Relaxed structures: P63/mmc Os(0001) on Pm-3m YB6(111)

13 cells of Os(0001) on 3 of YB6(111), with [2-750] along [1-21]; the film is strained by +1.7% and +1.7% in the plane and −0.6% along its normal. The learned potential PET-MAD placed the film on the substrate, for up to three pairs of terminations. DFT then relaxed up to 6 Å on each side of the interface, with the rest of the substrate held and the rest of the film rigid, and the same atoms of each slab alone.

The interface (B90Os78Y15), relaxed in r2SCAN+rVV10:
183
Lattice="0 10.0083 0 -8.6675 -5.0042 0 0 0 35.84" pbc="T T F"
B -5.773 -0.926 6.554
B -6.577 0.457 6.557
B -4.974 0.461 6.551
B -0.799 0.457 6.557
B -8.662 4.079 6.554
B -2.884 4.079 6.554
B -7.863 5.465 6.551
B -3.688 5.461 6.557
B -2.085 5.465 6.551
Y -2.898 -1.667 7.139
Y -5.788 3.337 7.139
Y -0.009 3.337 7.139
B -6.632 -3.829 7.28
B -5.775 -2.352 7.279
B -7.81 1.173 7.282
B -3.743 1.175 7.28
B -2.031 1.173 7.282
B -8.664 2.652 7.279
B -2.886 2.652 7.279
B -4.92 6.177 7.282
B -0.854 6.179 7.28
B -6.638 -2.839 8.734
B -2.89 0.673 8.736
B -7.806 2.163 8.736
B -3.749 2.165 8.734
B -2.028 2.163 8.736
B -5.779 5.677 8.736
B -0.001 5.677 8.736
B -4.917 7.167 8.736
B -0.86 7.169 8.734
Y -8.665 -5.003 9.233
Y -5.776 0.001 9.233
Y -2.887 5.005 9.233
B -7.789 -2.175 9.673
B -3.769 -2.176 9.674
B -2.891 -0.655 9.674
B -6.658 2.829 9.674
B -4.9 2.829 9.673
B -0.88 2.829 9.674
B -5.78 4.349 9.674
B -0.002 4.349 9.674
B -2.011 7.834 9.673
B -7.8 -1.168 11.082
B -3.756 -1.168 11.083
B -5.778 2.334 11.083
B 0.001 2.334 11.083
B -6.645 3.837 11.083
B -4.91 3.836 11.082
B -0.866 3.837 11.083
B -2.888 7.338 11.083
B -2.021 8.84 11.082
Y -5.778 -3.336 11.537
Y -2.889 1.668 11.537
Y 0 6.672 11.537
B -8.61 -3.991 12.029
B -4.93 -0.556 12.028
B -6.654 -0.533 12.041
B -0.85 -0.484 12.034
B -5.771 0.978 12.035
B -7.767 4.513 12.043
B -3.793 4.546 12.027
B -2.044 4.51 12.031
B -2.911 6.029 12.042
B -4.887 0.428 13.428
B -0.811 0.551 13.434
B -2.956 4.018 13.429
B -5.798 -1.064 13.479
B -6.635 0.479 13.456
B -8.653 4.015 13.45
B -7.735 5.514 13.482
B -3.791 5.55 13.484
B -2.037 5.506 13.451
Y -8.608 -1.744 14.297
Y -2.982 -1.687 14.306
B -3.691 1.062 14.332
B -1.961 1.268 14.335
B -3.002 2.665 14.333
Y -5.73 3.442 14.295
B -7.799 1.144 14.398
B -8.64 2.677 14.397
B -0.881 6.184 14.398
B -5.793 -2.329 14.567
B -6.634 6.136 14.571
B -4.882 6.184 14.568
B -2.766 0.682 15.75
B -3.801 2.053 15.749
B -8.652 0.655 15.819
B -7.793 2.184 15.818
B -2.092 2.264 15.751
B -0.878 7.169 15.819
B -6.745 -2.881 16.054
B -4.894 -2.721 16.064
Y -5.841 -0.086 16.131
Y -8.566 4.982 16.129
Y -2.906 5.103 16.125
B -5.672 5.599 16.061
B -2.55 -0.525 16.834
B -4.957 2.464 16.834
B -1.151 3.052 16.831
B -6.635 2.634 16.922
B -0.172 4.427 16.915
B -1.85 7.949 16.919
B -8.055 -2.255 17.031
B -3.698 -1.891 17.047
B -5.559 4.146 17.049
Os -5.957 1.086 18.692
Os -4.055 2.942 18.749
Os -1.863 4.622 18.699
Os -0.843 9.324 18.699
Os -7.33 -3.659 18.767
Os -5.297 -1.825 18.767
Os -7.912 -1.009 18.813
Os -3.403 0.037 18.756
Os -1.225 2.048 18.758
Os -6.736 3.67 18.815
Os -4.723 5.51 18.762
Os -0.01 6.682 18.77
Os -2.693 7.355 18.819
Os -6.4 -0.602 20.85
Os -1.817 0.501 20.849
Os -4.45 1.324 20.841
Os -2.424 3.191 20.846
Os -5.785 -3.331 20.863
Os -8.438 -2.576 20.869
Os -3.806 -1.412 20.863
Os -7.144 2.05 20.862
Os -5.112 4.007 20.862
Os -7.844 4.782 20.852
Os -0.442 5.163 20.863
Os -3.117 5.841 20.852
Os -1.097 7.813 20.862
Os -7.335 -3.704 22.979
Os -5.341 -1.787 22.975
Os -7.996 -1.005 22.961
Os -3.35 0.148 22.973
Os -5.996 0.929 22.974
Os -1.341 2.052 22.971
Os -3.999 2.843 22.972
Os -6.684 3.613 22.957
Os -1.993 4.741 22.972
Os -4.68 5.532 22.98
Os -0.007 6.687 22.978
Os -2.67 7.442 22.959
Os -0.697 9.377 22.976
Os -5.789 -3.336 25.139
Os -8.456 -2.566 25.139
Os -3.788 -1.411 25.139
Os -6.455 -0.642 25.139
Os -1.788 0.513 25.139
Os -4.455 1.283 25.139
Os -7.122 2.053 25.139
Os -2.455 3.208 25.139
Os -5.122 3.978 25.139
Os -7.789 4.747 25.139
Os -0.455 5.132 25.139
Os -3.122 5.902 25.139
Os -1.121 7.827 25.139
Os -7.342 -3.722 27.302
Os -5.342 -1.797 27.302
Os -8.009 -1.027 27.302
Os -3.342 0.127 27.302
Os -6.009 0.897 27.302
Os -1.342 2.052 27.302
Os -4.009 2.822 27.302
Os -6.676 3.592 27.302
Os -2.009 4.747 27.302
Os -4.676 5.516 27.302
Os -0.008 6.671 27.302
Os -2.675 7.441 27.302
Os -0.675 9.366 27.302
Os -5.787 -3.336 29.368
Os -8.454 -2.566 29.368
Os -3.787 -1.411 29.368
Os -6.453 -0.642 29.368
Os -1.786 0.513 29.368
Os -4.453 1.283 29.368
Os -7.12 2.053 29.368
Os -2.453 3.208 29.368
Os -5.12 3.978 29.368
Os -7.787 4.748 29.368
Os -0.453 5.133 29.368
Os -3.12 5.902 29.368
Os -1.12 7.827 29.368

The strained slab of P63/mmc Os(0001) alone (Os78), relaxed in r2SCAN+rVV10:
78
Lattice="0 10.0083 0 -8.6675 -5.0042 0 0 0 24" pbc="T T F"
Os -7.331 -3.718 6.723
Os -5.33 -1.794 6.723
Os -7.998 -1.024 6.723
Os -3.33 0.131 6.723
Os -5.998 0.901 6.723
Os -8.664 1.671 6.723
Os -1.331 2.056 6.723
Os -3.997 2.826 6.723
Os -6.664 3.595 6.723
Os -1.997 4.75 6.723
Os -4.664 5.52 6.723
Os -2.664 7.445 6.723
Os -0.664 9.37 6.723
Os -5.778 -3.332 8.772
Os -8.444 -2.562 8.772
Os -3.777 -1.407 8.772
Os -6.444 -0.637 8.772
Os -1.777 0.517 8.772
Os -4.444 1.287 8.772
Os -7.111 2.057 8.772
Os -2.444 3.212 8.772
Os -5.111 3.982 8.772
Os -7.778 4.752 8.772
Os -0.444 5.137 8.772
Os -3.111 5.907 8.772
Os -1.111 7.831 8.772
Os -7.333 -3.708 10.902
Os -5.333 -1.784 10.902
Os -8 -1.014 10.902
Os -3.333 0.141 10.902
Os -6 0.911 10.902
Os -1.333 2.066 10.901
Os -3.999 2.835 10.902
Os -6.666 3.605 10.902
Os -1.999 4.76 10.902
Os -4.666 5.53 10.902
Os 0.001 6.685 10.901
Os -2.666 7.455 10.902
Os -0.666 9.379 10.902
Os -5.779 -3.329 13.069
Os -8.446 -2.559 13.069
Os -3.779 -1.404 13.069
Os -6.446 -0.634 13.069
Os -1.779 0.521 13.069
Os -4.446 1.29 13.069
Os -7.113 2.06 13.069
Os -2.446 3.215 13.069
Os -5.112 3.985 13.069
Os -7.779 4.755 13.069
Os -0.445 5.14 13.069
Os -3.112 5.91 13.069
Os -1.112 7.834 13.069
Os -7.333 -3.715 15.233
Os -5.333 -1.79 15.233
Os -8 -1.02 15.233
Os -3.333 0.135 15.233
Os -6 0.905 15.233
Os -8.666 1.674 15.233
Os -1.333 2.059 15.233
Os -3.999 2.829 15.233
Os -6.666 3.599 15.233
Os -1.999 4.754 15.233
Os -4.666 5.524 15.233
Os -2.666 7.448 15.233
Os -0.666 9.373 15.233
Os -5.777 -3.329 17.298
Os -8.444 -2.559 17.298
Os -3.777 -1.404 17.298
Os -6.444 -0.634 17.298
Os -1.777 0.521 17.298
Os -4.444 1.291 17.298
Os -7.111 2.061 17.298
Os -2.444 3.215 17.298
Os -5.111 3.985 17.298
Os -7.777 4.755 17.298
Os -0.443 5.14 17.298
Os -3.11 5.91 17.298
Os -1.11 7.835 17.298
